Relaxed surfaces of SrSc12S19 (P63/mmc)

Miller indices refer to the conventional cell with roughly a = 7.5 Å, c = 29.5 Å. A slab's termination, or an adsorbate's site, needn't be the most stable one. Unless it was free, the lattice is the bulk crystal's, which may come from another functional.

A (0001) slab (38 S, 24 Sc and 2 Sr atoms), relaxed in r2SCAN with the first 39 atoms held:
64
Lattice="7.5635 0 0 -3.7817 6.5502 0 0 0 42.8227" pbc="T T F"
S 3.782 2.183 13.336
S 0 2.03 13.398
S -2.024 5.535 13.398
S 2.024 5.535 13.398
Sc 0 4.367 14.151
Sc 0 0 14.971
Sc 3.782 2.183 15.792
S 1.758 1.015 16.544
S 5.805 1.015 16.544
S 3.782 4.52 16.544
S 0 4.367 16.606
Sc 0 2.204 18.169
Sc -1.873 5.448 18.169
Sc 1.873 5.448 18.169
S 0 0 19.501
S -1.792 3.332 19.466
S 1.792 3.332 19.466
S 0 6.437 19.466
Sc 3.782 2.183 20.58
Sc 0 0 22.242
S 2.081 1.201 22.242
S 5.483 1.201 22.242
S 3.782 4.148 22.242
Sr 0 4.367 22.242
Sc 3.782 2.183 23.904
S 0 0 24.984
S -1.792 3.332 25.018
S 1.792 3.332 25.018
S 0 6.437 25.018
Sc 0 2.204 26.316
Sc -1.873 5.448 26.316
Sc 1.873 5.448 26.316
S 1.758 1.015 27.94
S 5.805 1.015 27.94
S 0 4.367 27.879
S 3.782 4.52 27.94
Sc 3.782 2.183 28.693
Sc 0 0 29.513
Sc 0 4.367 30.334
S 0 2.307 7.436
S -1.784 5.397 7.436
S 1.784 5.397 7.436
Sc 0 0 8.014
Sr 3.782 2.183 8.282
Sc 0 4.367 8.794
S 3.782 0.058 10.456
S 1.941 3.246 10.456
S 5.623 3.246 10.456
S 0 0 10.553
Sc 1.945 1.123 11.756
Sc 5.619 1.123 11.756
Sc 3.782 4.305 11.756
S 3.782 2.183 31.198
S 0 2.111 31.265
S -1.953 5.495 31.265
S 1.953 5.495 31.265
Sc 1.914 1.105 32.877
Sc 5.649 1.105 32.877
Sc 3.782 4.34 32.877
Sc 0 4.367 33.424
S 0 0 34.047
S 3.782 0.099 34.214
S 1.977 3.226 34.214
S 5.587 3.226 34.214

A (10-10) slab (76 S, 48 Sc and 4 Sr atoms), relaxed in r2SCAN with the first 76 atoms held:
128
Lattice="7.5635 0 0 0 29.0845 0 0 0 30.6838" pbc="T T F"
S 0 19.037 11.953
S 0 24.589 11.953
Sc 3.782 0 12.067
S 3.782 4.53 12.067
Sc 3.782 7.271 12.067
S 3.782 10.012 12.067
Sc 3.782 14.542 12.067
S 3.782 19.072 12.067
Sc 3.782 21.813 12.067
S 3.782 24.555 12.067
S 0 4.495 12.18
S 0 10.047 12.18
S 2.024 16.115 13.082
S 5.54 16.115 13.082
S 2.024 27.511 13.082
S 5.54 27.511 13.082
Sc 1.873 3.198 13.169
Sc 5.691 3.198 13.169
Sc 1.873 11.344 13.169
Sc 5.691 11.344 13.169
S 1.701 21.813 13.268
S 5.862 21.813 13.268
S 3.782 1.573 14.097
S 3.782 12.969 14.097
S 0 1.635 14.25
Sr 0 7.271 14.25
S 0 12.907 14.25
Sc 0 15.363 14.25
Sc 3.782 17.74 14.271
Sc 0 20.152 14.25
Sc 0 23.475 14.25
Sc 3.782 25.887 14.271
Sc 0 28.264 14.25
S 3.782 7.271 14.469
S 1.792 4.495 15.285
S 5.771 4.495 15.285
S 1.792 10.047 15.285
S 5.771 10.047 15.285
S 1.989 19.037 15.399
S 5.574 19.037 15.399
S 1.989 24.589 15.399
S 5.574 24.589 15.399
S 0 21.813 16.214
Sc 3.782 0.82 16.434
Sc 0 3.198 16.413
Sc 3.782 5.609 16.434
Sc 3.782 8.933 16.434
Sc 0 11.344 16.413
Sc 3.782 13.722 16.434
S 3.782 16.177 16.434
Sr 3.782 21.813 16.434
S 3.782 27.45 16.434
S 0 16.115 16.587
S 0 27.511 16.587
S 2.081 7.271 17.416
S 5.483 7.271 17.416
Sc 1.909 17.74 17.515
Sc 5.655 17.74 17.515
Sc 1.909 25.887 17.515
Sc 5.655 25.887 17.515
S 1.758 1.573 17.602
S 5.805 1.573 17.602
S 1.758 12.969 17.602
S 5.805 12.969 17.602
S 3.782 19.037 18.503
S 3.782 24.589 18.503
Sc 0 0 18.617
S 0 4.53 18.617
Sc 0 7.271 18.617
S 0 10.012 18.617
Sc 0 14.542 18.617
S 0 19.072 18.617
Sc 0 21.813 18.617
S 0 24.555 18.617
S 3.782 4.495 18.731
S 3.782 10.047 18.731
S 0 7.271 7.647
Sr 3.782 7.271 8.453
S 1.783 4.077 8.827
S 5.78 4.077 8.827
S 1.783 10.465 8.827
S 5.78 10.465 8.827
Sc 0 5.73 9.499
Sc 0 8.812 9.499
S 0 16.524 9.709
S 0 27.102 9.709
Sc 3.782 3.132 10.044
Sc 3.782 11.411 10.044
Sc 0 2.747 10.168
Sc 0 11.795 10.168
S 3.782 16.138 10.155
S 3.782 27.488 10.155
S 1.786 7.271 10.661
S 5.778 7.271 10.661
Sc 1.768 17.516 11.009
Sc 5.796 17.516 11.009
Sc 1.768 26.11 11.009
Sc 5.796 26.11 11.009
S 1.991 1.574 11.085
S 5.573 1.574 11.085
S 1.991 12.968 11.085
S 5.573 12.968 11.085
S 1.791 16.116 19.598
S 5.772 16.116 19.598
S 1.791 27.511 19.598
S 5.772 27.511 19.598
Sc 2.014 2.974 19.675
Sc 5.55 2.974 19.675
Sc 2.014 11.568 19.675
Sc 5.55 11.568 19.675
S 1.996 21.813 20.023
S 5.567 21.813 20.023
S 0 1.596 20.529
S 0 12.946 20.529
Sc 3.782 17.29 20.515
Sc 3.782 26.337 20.515
Sc 0 17.674 20.64
Sc 0 25.953 20.64
S 3.782 1.982 20.974
S 3.782 12.56 20.974
Sc 3.782 20.272 21.185
Sc 3.782 23.355 21.185
S 1.999 18.62 21.857
S 5.565 18.62 21.857
S 1.999 25.007 21.857
S 5.565 25.007 21.857
Sr 0 21.813 22.231
S 3.782 21.813 23.036

A (0001) slab (76 S, 48 Sc and 4 Sr atoms), relaxed in r2SCAN with the first 94 atoms held:
128
Lattice="7.5635 0 0 0 13.1004 0 0 0 44.4845" pbc="T T F"
S 0 0 12.23
S 1.792 3.332 12.195
S 5.771 3.332 12.195
S 0 6.437 12.195
S 3.782 6.55 12.23
S 1.989 9.882 12.195
S 5.574 9.882 12.195
S 3.782 12.987 12.195
Sc 3.782 2.183 13.309
Sc 0 8.734 13.309
Sc 0 0 14.971
S 2.081 1.201 14.971
S 5.483 1.201 14.971
S 3.782 4.148 14.971
Sr 0 4.367 14.971
Sc 3.782 6.55 14.971
S 1.701 7.751 14.971
S 5.862 7.751 14.971
S 0 10.698 14.971
Sr 3.782 10.917 14.971
Sc 3.782 2.183 16.633
Sc 0 8.734 16.633
S 0 0 17.712
S 1.792 3.332 17.747
S 5.771 3.332 17.747
S 0 6.437 17.747
S 3.782 6.55 17.712
S 1.989 9.882 17.747
S 5.574 9.882 17.747
S 3.782 12.987 17.747
Sc 0 2.204 19.044
Sc 1.873 5.448 19.044
Sc 5.691 5.448 19.044
Sc 3.782 8.754 19.044
Sc 1.909 11.998 19.044
Sc 5.655 11.998 19.044
S 0 4.367 20.607
S 3.782 10.917 20.607
S 1.758 1.015 20.669
S 5.805 1.015 20.669
S 3.782 4.52 20.669
S 2.024 7.565 20.669
S 5.54 7.565 20.669
S 0 11.07 20.669
Sc 3.782 2.183 21.422
Sc 0 8.734 21.422
Sc 0 0 22.242
Sc 3.782 6.55 22.242
Sc 0 4.367 23.063
Sc 3.782 10.917 23.063
S 0 2.03 23.815
S 2.024 5.535 23.815
S 5.54 5.535 23.815
S 3.782 8.58 23.815
S 1.758 12.085 23.815
S 5.805 12.085 23.815
S 3.782 2.183 23.877
S 0 8.734 23.877
Sc 1.909 1.102 25.44
Sc 5.655 1.102 25.44
Sc 3.782 4.346 25.44
Sc 1.873 7.652 25.44
Sc 5.691 7.652 25.44
Sc 0 10.896 25.44
S 3.782 0.114 26.737
S 1.989 3.218 26.737
S 5.574 3.218 26.737
S 0 6.664 26.737
S 1.792 9.768 26.737
S 5.771 9.768 26.737
S 0 0 26.772
S 3.782 6.55 26.772
Sc 0 4.367 27.852
Sc 3.782 10.917 27.852
Sc 0 0 29.513
Sr 3.782 2.183 29.513
S 0 2.403 29.513
S 1.701 5.349 29.513
S 5.862 5.349 29.513
Sc 3.782 6.55 29.513
Sr 0 8.734 29.513
S 3.782 8.953 29.513
S 2.081 11.899 29.513
S 5.483 11.899 29.513
Sc 0 4.367 31.175
Sc 3.782 10.917 31.175
S 0 0 32.255
S 3.782 0.114 32.289
S 1.989 3.218 32.289
S 5.574 3.218 32.289
S 3.782 6.55 32.255
S 0 6.664 32.289
S 1.792 9.768 32.289
S 5.771 9.768 32.289
Sc 0 0.008 8.188
S 1.83 1.063 9.215
S 5.733 1.063 9.215
S 3.782 4.445 9.236
S 0 11.008 9.212
S 1.943 7.612 9.259
S 5.62 7.612 9.259
S 0 4.336 9.414
S 3.782 10.96 9.419
Sc 3.782 2.384 10.296
Sc 0 8.573 10.262
Sc 1.891 5.507 10.676
Sc 5.672 5.507 10.676
Sc 3.782 8.695 10.677
Sc 0 2.287 10.823
Sc 1.954 11.947 10.84
Sc 5.61 11.947 10.84
Sc 1.828 7.703 33.644
Sc 5.736 7.703 33.644
Sc 3.782 4.263 33.661
Sc 1.89 1.043 33.808
Sc 5.673 1.043 33.808
Sc 0 10.955 33.807
Sc 0 4.166 34.188
Sc 3.782 11.077 34.222
S 3.782 2.215 35.07
S 0 8.69 35.066
S 0 2.106 35.249
S 1.838 12.039 35.225
S 5.725 12.039 35.225
S 1.952 5.487 35.269
S 5.612 5.487 35.269
S 3.782 8.642 35.273
Sc 3.782 6.542 36.297

A (10-11) slab (76 S, 48 Sc and 4 Sr atoms), relaxed in r2SCAN with the first 62 atoms held:
128
Lattice="7.5635 0 0 3.7817 29.8129 0 0 0 29.9581" pbc="T T F"
S 3.782 14.729 11.923
Sc 3.782 5.654 11.96
Sc 1.873 1.438 12.14
Sc 5.691 1.438 12.14
S 2.024 11.436 12.222
S 5.54 11.436 12.222
Sc 3.782 27.094 12.312
S 3.782 8.329 12.562
S 5.771 23.256 12.625
S 9.356 23.256 12.625
S 7.563 8.337 12.681
S 7.563 29.463 12.689
S 3.782 20.369 12.811
S 3.782 29.489 12.852
Sr 7.563 20.321 13.025
Sc 5.691 16.11 13.185
Sc 9.436 16.11 13.185
Sc 3.782 12.748 13.558
Sc 1.873 9.386 13.93
Sc 5.691 9.386 13.93
Sr 7.563 5.175 14.09
S 3.782 5.126 14.304
S 7.563 25.82 14.263
S 7.563 17.158 14.434
S 3.782 25.846 14.426
S 1.792 2.239 14.49
S 5.771 2.239 14.49
S 3.782 17.167 14.553
Sc 7.563 28.215 14.803
S 2.024 14.06 14.894
S 5.54 14.06 14.894
Sc 5.691 24.057 14.975
Sc 9.436 24.057 14.975
S 3.782 10.767 15.193
Sc 3.782 19.841 15.155
Sc 7.563 0.726 15.305
S 7.563 10.673 15.328
S 1.792 7.655 15.71
S 5.771 7.655 15.71
S 7.563 22.574 15.654
S 3.782 22.516 15.757
Sc 3.782 3.074 15.855
Sc 7.563 13.068 15.868
S 5.54 28.692 16.108
S 9.587 28.692 16.108
S 5.862 19.577 16.327
S 9.265 19.577 16.327
Sc 3.782 15.383 16.411
Sc 3.782 6.316 16.585
Sc 3.782 26.935 16.753
Sc 7.563 17.74 16.92
Sc 7.563 8.673 17.095
S 2.081 4.479 17.178
S 5.483 4.479 17.178
S 5.54 25.177 17.397
S 9.587 25.177 17.397
Sc 3.782 10.988 17.637
S 7.563 1.541 17.748
Sc 7.563 20.983 17.65
S 5.574 16.401 17.796
S 9.553 16.401 17.796
S 3.782 1.482 17.851
S 7.563 6.58 7.598
S 3.782 27.266 7.743
S 1.84 3.256 8.01
S 5.723 3.256 8.01
S 7.563 27.354 8.049
Sr 3.782 5.679 8.299
Sc 5.526 25.954 8.72
Sc 9.601 25.954 8.72
Sc 7.563 1.659 8.976
Sc 3.782 2.025 9.079
Sc 7.563 4.727 9.11
S 3.782 24.232 9.345
S 7.563 24.317 9.295
S 1.738 9.536 9.491
S 5.826 9.536 9.491
S 1.971 0.307 9.72
S 5.592 0.307 9.72
Sc 7.563 7.752 9.721
S 5.567 20.988 9.937
S 9.56 20.988 9.937
Sc 7.563 28.476 10.249
Sc 7.563 16.581 10.324
Sc 7.563 22.253 10.414
S 1.792 5.941 10.552
S 5.772 5.941 10.552
Sc 3.782 19.284 10.725
Sc 3.782 10.102 10.861
Sc 7.563 10.482 11.125
Sc 3.782 22.485 11.113
S 5.842 26.748 11.101
S 9.285 26.748 11.101
S 7.563 2.878 11.169
S 5.711 17.775 11.161
S 9.416 17.775 11.161
S 3.782 3.025 11.349
S 7.563 14.835 11.81
Sc 7.563 25.042 11.909
Sc 3.782 23.378 18.094
Sc 7.563 4.211 18.214
S 7.563 13.314 18.314
Sc 7.563 23.967 18.262
Sc 5.795 29.598 18.446
Sc 9.332 29.598 18.446
S 3.782 13.212 18.486
S 1.692 10.169 18.581
S 5.871 10.169 18.581
S 7.563 6.824 18.987
S 3.782 7.037 19.011
S 5.837 22.358 19.042
S 9.29 22.358 19.042
S 3.782 28.095 18.969
Sr 3.782 18.275 19.115
S 7.563 19.04 19.079
S 7.563 28.309 19.441
Sc 5.723 14.8 19.852
Sc 9.404 14.8 19.852
Sc 1.93 8.299 20.191
Sc 5.634 8.299 20.191
Sc 7.563 11.526 20.245
Sc 3.782 11.72 20.783
S 3.782 15.961 20.842
S 7.563 15.95 20.883
S 7.563 9.245 21.485
S 3.782 9.324 21.548
S 1.759 12.754 21.485
S 5.804 12.754 21.485

A (11-22) slab (114 S, 72 Sc and 6 Sr atoms), relaxed in r2SCAN with the first 70 atoms held:
192
Lattice="13.1004 0 0 0 30.0518 0 0 0 26.38" pbc="T T F"
S 4.148 6.085 11.36
Sc 6.55 6.085 11.36
Sr 10.917 6.085 11.36
Sc 0 21.111 11.36
S 2.403 21.111 11.36
Sr 8.734 21.111 11.36
S 7.565 0.128 11.628
S 12.085 15.154 11.628
Sc 2.183 7.694 11.778
Sc 4.367 22.719 11.778
S 1.015 0.062 11.884
S 5.535 15.087 11.884
S 6.55 8.738 12.05
S 0 23.764 12.05
Sc 11.998 1.672 12.147
S 12.987 8.772 12.059
Sc 7.652 16.698 12.147
S 6.664 23.798 12.059
Sc 5.448 1.663 12.182
Sc 1.102 16.689 12.182
S 9.882 2.948 12.396
Sc 8.754 10.027 12.385
S 9.768 17.973 12.396
Sc 10.896 25.053 12.385
S 3.332 2.898 12.587
S 3.218 17.924 12.587
S 10.917 11.54 12.779
S 4.52 11.6 12.794
S 2.03 26.626 12.794
S 8.734 26.566 12.779
S 1.201 5.657 13.006
Sc 2.183 12.328 12.984
S 5.349 20.683 13.006
Sc 4.367 27.354 12.984
Sc 6.55 13.122 13.19
Sc 0 28.148 13.19
S 7.751 5.562 13.374
Sc 10.917 13.916 13.397
S 11.899 20.588 13.374
Sc 8.734 28.942 13.397
S 8.58 14.645 13.586
S 2.183 14.704 13.601
S 4.367 29.73 13.601
S 11.07 29.671 13.586
S 9.882 8.321 13.793
S 9.768 23.347 13.793
Sc 2.204 1.191 13.995
S 3.332 8.271 13.984
Sc 4.346 16.217 13.995
S 3.218 23.297 13.984
Sc 5.448 9.547 14.233
Sc 11.998 9.556 14.198
Sc 1.102 24.573 14.233
Sc 7.652 24.582 14.198
S 6.437 2.447 14.321
S 0 2.48 14.33
S 0.114 17.473 14.321
S 6.55 17.506 14.33
S 7.565 11.157 14.496
S 12.085 26.183 14.496
Sc 8.734 3.525 14.602
Sc 10.917 18.551 14.602
S 1.015 11.09 14.752
S 5.535 26.116 14.752
Sc 0 5.133 15.02
Sr 4.367 5.133 15.02
S 10.698 5.133 15.02
Sr 2.183 20.159 15.02
Sc 6.55 20.159 15.02
S 8.953 20.159 15.02
S 10.739 7.709 7.202
S 6.675 14.743 7.93
S 7.424 1.05 8.15
S 0.112 29.96 8.077
S 12.194 16.259 8.156
S 0.244 10.308 8.348
S 6.455 25.284 8.306
S 12.798 25.931 8.325
S 7.387 10.645 8.41
Sc 8.833 8.495 8.45
S 3.065 18.921 8.467
Sr 2.669 21.811 8.543
Sc 11.889 1.947 8.703
S 3 2.967 8.721
S 10.128 3.559 8.709
Sc 7.786 16.916 8.666
Sc 12.394 8.126 8.831
Sc 1.141 17.563 8.83
Sc 5.368 2.26 8.853
S 9.374 18.746 8.932
Sc 8.335 13.024 9.037
S 12.756 21.731 8.967
S 10.869 12.717 9.127
Sc 11.452 28.219 9.087
Sc 4.469 26.168 9.225
S 9.006 27.637 9.169
S 2.679 27.899 9.219
Sc 2.385 11.087 9.272
S 4.299 12.616 9.277
Sc 12.814 14.313 9.484
Sc 6.989 29.121 9.537
Sc 2.013 0.7 9.635
S 8.122 6.506 9.574
Sc 4.765 15.096 9.571
Sc 12.11 23.955 9.562
S 5.338 21.472 9.74
S 0.789 6.399 9.772
S 2.119 15.536 9.833
S 4.611 0.317 10.047
S 3.013 24.391 10.057
S 10.717 0.429 10.214
Sc 8.791 2.165 10.175
S 3.56 9.271 10.181
S 8.96 15.444 10.202
Sc 10.817 17.232 10.213
S 6.034 17.602 10.152
S 10.326 9.07 10.314
S 9.804 23.938 10.311
Sc 1.289 26.273 10.328
S 0.258 2.856 10.414
Sc 5.682 10.678 10.403
Sc 7.735 25.581 10.375
Sc 12.019 10.919 10.54
S 6.52 3.447 10.66
Sc 2.273 4.442 10.793
S 13.057 18.5 10.77
Sc 4.328 19.503 10.764
S 0.971 12.398 10.869
S 5.822 27.23 10.997
S 7.685 12.108 11.228
S 12.045 27.102 11.199
S 5.415 14.136 15.152
S 1.055 29.194 15.181
S 7.278 29.066 15.383
S 12.129 13.847 15.511
Sc 8.772 6.742 15.616
S 0.043 7.745 15.61
Sc 10.827 21.803 15.588
S 6.581 22.798 15.72
Sc 1.081 15.326 15.84
Sc 5.365 0.663 16.005
Sc 7.418 15.567 15.977
S 12.842 23.389 15.966
S 3.296 2.307 16.069
S 2.774 17.175 16.066
Sc 11.811 30.023 16.052
S 7.067 8.643 16.228
Sc 2.283 9.013 16.167
S 4.14 10.801 16.178
S 9.54 16.974 16.199
Sc 4.309 24.08 16.205
S 2.384 25.816 16.166
S 10.087 1.853 16.323
S 8.489 25.928 16.333
S 10.982 10.709 16.547
S 7.762 4.772 16.64
S 12.312 19.846 16.608
Sc 11.087 25.545 16.745
Sc 0.991 2.29 16.818
Sc 8.335 11.149 16.809
S 4.978 19.738 16.806
Sc 6.111 27.176 16.843
Sc 0.286 11.931 16.896
S 8.801 13.629 17.103
Sc 10.716 15.158 17.108
Sc 8.631 0.076 17.155
S 10.422 28.398 17.162
S 4.095 28.659 17.211
Sc 4.766 13.221 17.343
S 2.232 13.528 17.253
Sc 1.648 28.077 17.293
S 0.345 4.514 17.413
S 3.726 7.499 17.448
Sc 11.959 8.682 17.55
Sc 0.706 18.119 17.549
Sc 7.733 23.985 17.527
Sc 5.314 9.329 17.714
S 2.972 22.686 17.671
S 10.1 23.277 17.659
Sc 1.211 24.297 17.677
Sr 10.431 4.434 17.837
S 10.036 7.324 17.913
Sc 4.268 17.749 17.93
S 5.713 15.599 17.97
S 12.856 15.937 18.032
S 0.302 0.314 18.055
S 6.645 0.961 18.074
S 0.907 9.986 18.224
S 5.677 25.195 18.23
S 12.988 26.337 18.303
S 6.425 11.501 18.45
S 2.361 18.535 19.178
